Relaxed structures: Pnma NiSi(011) on F-43m CuCl(110)

3 cells of NiSi(011) on 5 of CuCl(110), with [100] along [001]; the film is strained by +4.3% and −3.2% in the plane and −1.1% along its normal. The learned potential PET-MAD placed the film on the substrate, for up to three pairs of terminations. DFT then relaxed up to 6 Å on each side of the interface, with the rest of the substrate held and the rest of the film rigid, and the same atoms of each slab alone.

The interface (60 Cl, 60 Cu, 60 Ni and 60 Si atoms), relaxed in r2SCAN+rVV10:
240
Lattice="0 5.3291 0 -18.8413 0 0 0 0 50.4" pbc="T T F"
Cl -18.83 3.621 7.505
Cl -15.062 3.621 7.505
Cl -11.293 3.621 7.505
Cl -7.525 3.621 7.505
Cl -3.757 3.621 7.505
Cu -16.943 2.866 8.571
Cu -13.174 2.866 8.571
Cu -9.406 2.866 8.571
Cu -5.638 2.866 8.571
Cu -1.87 2.866 8.571
Cu -18.826 4.483 9.543
Cu -15.058 4.483 9.543
Cu -11.29 4.483 9.543
Cu -7.521 4.483 9.543
Cu -3.753 4.483 9.543
Cl -16.951 0.84 9.646
Cl -13.182 0.84 9.646
Cl -9.414 0.84 9.646
Cl -5.646 0.84 9.646
Cl -1.877 0.84 9.646
Cu -16.961 2.542 11.112
Cu -13.193 2.542 11.112
Cu -9.425 2.542 11.112
Cu -5.656 2.542 11.112
Cu -1.888 2.542 11.112
Cl -15.074 3.783 11.678
Cl -11.306 3.783 11.678
Cl -7.537 3.783 11.678
Cl -3.769 3.783 11.678
Cl -0.001 3.783 11.678
Cu -15.073 0 13.366
Cu -11.305 0 13.366
Cu -7.537 0 13.366
Cu -3.768 0 13.366
Cu 0 0 13.366
Cl -16.957 1.332 13.366
Cl -13.189 1.332 13.366
Cl -9.421 1.332 13.366
Cl -5.652 1.332 13.366
Cl -1.884 1.332 13.366
Cu -16.957 2.665 15.25
Cu -13.189 2.665 15.25
Cu -9.421 2.665 15.25
Cu -5.652 2.665 15.25
Cu -1.884 2.665 15.25
Cl -15.073 3.997 15.25
Cl -11.305 3.997 15.25
Cl -7.537 3.997 15.25
Cl -3.768 3.997 15.25
Cl 0 3.997 15.25
Cu -15.073 0 17.135
Cu -11.305 0 17.135
Cu -7.537 0 17.135
Cu -3.768 0 17.135
Cu 0 0 17.135
Cl -16.957 1.332 17.135
Cl -13.189 1.332 17.135
Cl -9.421 1.332 17.135
Cl -5.652 1.332 17.135
Cl -1.884 1.332 17.135
Cu -16.957 2.665 19.019
Cu -13.189 2.665 19.019
Cu -9.421 2.665 19.019
Cu -5.652 2.665 19.019
Cu -1.884 2.665 19.019
Cl -15.073 3.997 19.019
Cl -11.305 3.997 19.019
Cl -7.537 3.997 19.019
Cl -3.768 3.997 19.019
Cl 0 3.997 19.019
Cu -15.073 0 20.903
Cu -11.305 0 20.903
Cu -7.537 0 20.903
Cu -3.768 0 20.903
Cu 0 0 20.903
Cl -16.957 1.332 20.903
Cl -13.189 1.332 20.903
Cl -9.421 1.332 20.903
Cl -5.652 1.332 20.903
Cl -1.884 1.332 20.903
Cu -16.957 2.665 22.787
Cu -13.189 2.665 22.787
Cu -9.421 2.665 22.787
Cu -5.652 2.665 22.787
Cu -1.884 2.665 22.787
Cl -15.073 3.997 22.787
Cl -11.305 3.997 22.787
Cl -7.537 3.997 22.787
Cl -3.768 3.997 22.787
Cl 0 3.997 22.787
Cl -16.941 1.312 24.528
Cl -5.659 1.281 24.535
Cl -1.964 1.259 24.613
Cu -15.121 0.013 24.723
Cu -11.294 0.043 24.685
Cu -18.821 0.124 24.722
Cl -13.195 1.3 24.655
Cl -9.373 1.274 24.664
Cu -7.44 5.273 24.811
Cu -3.899 5.237 24.878
Cu -1.95 2.766 26.412
Cl -11.23 3.767 26.357
Cl -18.833 3.921 26.367
Cl -15.109 3.899 26.501
Cl -7.567 3.813 26.571
Cl -3.827 3.914 26.644
Cu -13.214 2.714 26.67
Cu -9.209 2.293 26.848
Cl -16.866 1.162 27.631
Cl -5.705 1.127 27.728
Cu -17.184 3.409 27.878
Cl -13.337 1.006 28.182
Cl -1.499 1.347 28.217
Cl -9.648 0.683 28.319
Cu -6.007 3.279 28.442
Cu -11.891 4.38 28.521
Cu -8.54 3.935 28.796
Cu -14.552 4.085 28.844
Cu -4.776 5.314 29.437
Cu -17.008 5.276 29.48
Si -1.296 2.256 30.132
Si -16.996 3.025 30.088
Si -10.754 3.165 30.125
Si -13.872 2.236 30.172
Si -7.52 2.35 30.214
Si -4.462 3.068 30.154
Ni -9.504 1.395 30.857
Ni -12.669 4.044 30.868
Ni -0.063 3.985 30.929
Ni -3.243 1.397 31.01
Ni -6.363 4.076 30.977
Ni -15.783 1.389 31.057
Ni -2.569 3.909 31.129
Ni -18.279 1.439 31.227
Ni -8.876 3.944 31.229
Ni -15.146 3.953 31.224
Ni -5.729 1.445 31.316
Ni -12.003 1.497 31.288
Si -7.653 0.407 31.83
Si -1.34 0.366 31.799
Si -13.884 0.389 31.876
Si -17.047 4.983 31.904
Si -10.767 5.038 31.853
Si -4.413 4.991 31.898
Si -9.041 2.315 32.88
Si -2.727 2.368 32.931
Si -18.415 3.063 32.903
Si -12.167 3.095 32.891
Si -5.845 3.082 32.928
Si -15.281 2.365 32.968
Ni -17.169 1.315 33.635
Ni -4.603 1.316 33.646
Ni -7.775 4.066 33.623
Ni -1.478 4.093 33.627
Ni -10.922 1.329 33.673
Ni -14.056 4.105 33.65
Ni -7.164 1.399 33.915
Ni -0.868 1.393 33.914
Ni -10.309 4.013 33.932
Ni -13.425 1.4 33.95
Ni -16.588 4.018 33.997
Ni -4.021 4.018 34.006
Si -9.05 0.412 34.726
Si -2.749 0.419 34.743
Si -18.484 5.008 34.745
Si -12.195 4.99 34.744
Si -5.933 5.007 34.741
Si -15.323 0.423 34.752
Si -16.843 2.323 35.663
Si -10.563 2.323 35.663
Si -4.282 2.323 35.663
Si -13.7 3.086 35.664
Si -7.419 3.086 35.664
Si -1.139 3.086 35.664
Ni -18.751 1.338 36.43
Ni -12.47 1.338 36.43
Ni -6.19 1.338 36.43
Ni -15.606 4.064 36.428
Ni -9.326 4.064 36.428
Ni -3.045 4.064 36.428
Ni -15.008 1.409 36.795
Ni -8.728 1.409 36.795
Ni -2.447 1.409 36.795
Ni -18.151 4.008 36.798
Ni -11.871 4.008 36.798
Ni -5.59 4.008 36.798
Si -16.916 0.422 37.56
Si -10.635 0.422 37.56
Si -4.355 0.422 37.56
Si -13.779 4.99 37.561
Si -7.499 4.99 37.561
Si -1.219 4.99 37.561
Si -18.449 2.331 38.469
Si -12.168 2.331 38.469
Si -5.888 2.331 38.469
Si -15.311 3.083 38.469
Si -9.03 3.083 38.469
Si -2.75 3.083 38.469
Ni -14.062 1.367 39.258
Ni -7.781 1.367 39.258
Ni -1.501 1.367 39.258
Ni -17.202 4.047 39.263
Ni -10.921 4.047 39.263
Ni -4.641 4.047 39.263
Ni -16.594 1.43 39.578
Ni -10.314 1.43 39.578
Ni -4.033 1.43 39.578
Ni -13.455 3.979 39.577
Ni -7.175 3.979 39.577
Ni -0.894 3.979 39.577
Si -18.494 0.406 40.263
Si -12.214 0.406 40.263
Si -5.933 0.406 40.263
Si -15.349 5.008 40.268
Si -9.069 5.008 40.268
Si -2.788 5.008 40.268
Si -13.562 2.352 41.352
Si -7.282 2.352 41.352
Si -1.001 2.352 41.352
Si -16.701 3.06 41.354
Si -10.42 3.06 41.354
Si -4.14 3.06 41.354
Ni -18.591 4.129 41.945
Ni -12.311 4.129 41.945
Ni -6.03 4.129 41.945
Ni -15.452 1.284 41.953
Ni -9.171 1.284 41.953
Ni -2.891 1.284 41.953
Ni -17.94 1.359 42.216
Ni -11.659 1.359 42.216
Ni -5.379 1.359 42.216
Ni -14.8 4.052 42.221
Ni -8.52 4.052 42.221
Ni -2.24 4.052 42.221
Si -13.566 0.451 42.936
Si -7.285 0.451 42.936
Si -1.005 0.451 42.936
Si -16.709 4.961 42.938
Si -10.428 4.961 42.938
Si -4.148 4.961 42.938

The strained slab of Pnma NiSi(011) alone (60 Ni and 60 Si atoms), relaxed in r2SCAN+rVV10:
120
Lattice="0 5.3291 0 -18.8413 0 0 0 0 25.92" pbc="T T F"
Si -13.954 2.325 6.544
Si -7.673 2.325 6.544
Si -1.393 2.325 6.544
Si -17.095 3.118 6.543
Si -10.814 3.118 6.543
Si -4.534 3.118 6.543
Ni -15.856 1.411 7.338
Ni -9.576 1.411 7.338
Ni -3.296 1.411 7.338
Ni -12.716 4.032 7.339
Ni -6.436 4.032 7.339
Ni -0.155 4.032 7.339
Ni -18.344 1.472 7.6
Ni -12.063 1.472 7.6
Ni -5.783 1.472 7.6
Ni -15.204 3.971 7.599
Ni -8.923 3.971 7.599
Ni -2.643 3.971 7.599
Si -13.954 0.417 8.19
Si -7.673 0.417 8.19
Si -1.393 0.417 8.19
Si -17.093 5.026 8.19
Si -10.813 5.026 8.19
Si -4.532 5.026 8.19
Si -15.31 2.367 9.273
Si -9.029 2.367 9.273
Si -2.749 2.367 9.273
Si -18.45 3.076 9.273
Si -12.169 3.076 9.273
Si -5.889 3.076 9.273
Ni -17.206 1.336 9.994
Ni -10.926 1.336 9.994
Ni -4.645 1.336 9.994
Ni -14.066 4.107 9.995
Ni -7.786 4.107 9.995
Ni -1.505 4.107 9.995
Ni -13.464 1.409 10.301
Ni -7.183 1.409 10.301
Ni -0.903 1.409 10.301
Ni -16.604 4.035 10.301
Ni -10.323 4.035 10.301
Ni -4.043 4.035 10.301
Si -15.355 0.43 11.089
Si -9.074 0.43 11.089
Si -2.794 0.43 11.089
Si -18.495 5.014 11.089
Si -12.214 5.014 11.089
Si -5.934 5.014 11.089
Si -16.869 2.341 12.012
Si -10.588 2.341 12.012
Si -4.308 2.341 12.012
Si -13.725 3.103 12.013
Si -7.445 3.103 12.013
Si -1.164 3.103 12.013
Ni -18.776 1.355 12.779
Ni -12.496 1.355 12.779
Ni -6.215 1.355 12.779
Ni -15.632 4.082 12.777
Ni -9.351 4.082 12.777
Ni -3.071 4.082 12.777
Ni -15.034 1.427 13.145
Ni -8.753 1.427 13.145
Ni -2.473 1.427 13.145
Ni -18.177 4.026 13.147
Ni -11.897 4.026 13.147
Ni -5.616 4.026 13.147
Si -16.941 0.44 13.91
Si -10.661 0.44 13.91
Si -4.38 0.44 13.91
Si -13.805 5.008 13.911
Si -7.525 5.008 13.911
Si -1.244 5.008 13.911
Si -18.474 2.348 14.818
Si -12.194 2.348 14.818
Si -5.913 2.348 14.818
Si -15.336 3.101 14.819
Si -9.056 3.101 14.819
Si -2.776 3.101 14.819
Ni -14.087 1.385 15.607
Ni -7.807 1.385 15.607
Ni -1.527 1.385 15.607
Ni -17.227 4.065 15.612
Ni -10.947 4.065 15.612
Ni -4.667 4.065 15.612
Ni -16.62 1.448 15.928
Ni -10.34 1.448 15.928
Ni -4.059 1.448 15.928
Ni -13.481 3.997 15.926
Ni -7.2 3.997 15.926
Ni -0.92 3.997 15.926
Si -18.52 0.424 16.613
Si -12.239 0.424 16.613
Si -5.959 0.424 16.613
Si -15.375 5.025 16.618
Si -9.095 5.025 16.618
Si -2.814 5.025 16.618
Si -13.588 2.369 17.702
Si -7.307 2.369 17.702
Si -1.027 2.369 17.702
Si -16.726 3.078 17.704
Si -10.446 3.078 17.704
Si -4.165 3.078 17.704
Ni -15.477 1.302 18.303
Ni -9.197 1.302 18.303
Ni -2.916 1.302 18.303
Ni -18.617 4.147 18.295
Ni -12.336 4.147 18.295
Ni -6.056 4.147 18.295
Ni -17.965 1.376 18.565
Ni -11.685 1.376 18.565
Ni -5.404 1.376 18.565
Ni -14.826 4.069 18.571
Ni -8.546 4.069 18.571
Ni -2.265 4.069 18.571
Si -13.591 0.468 19.285
Si -7.311 0.468 19.285
Si -1.03 0.468 19.285
Si -16.735 4.979 19.288
Si -10.454 4.979 19.288
Si -4.174 4.979 19.288
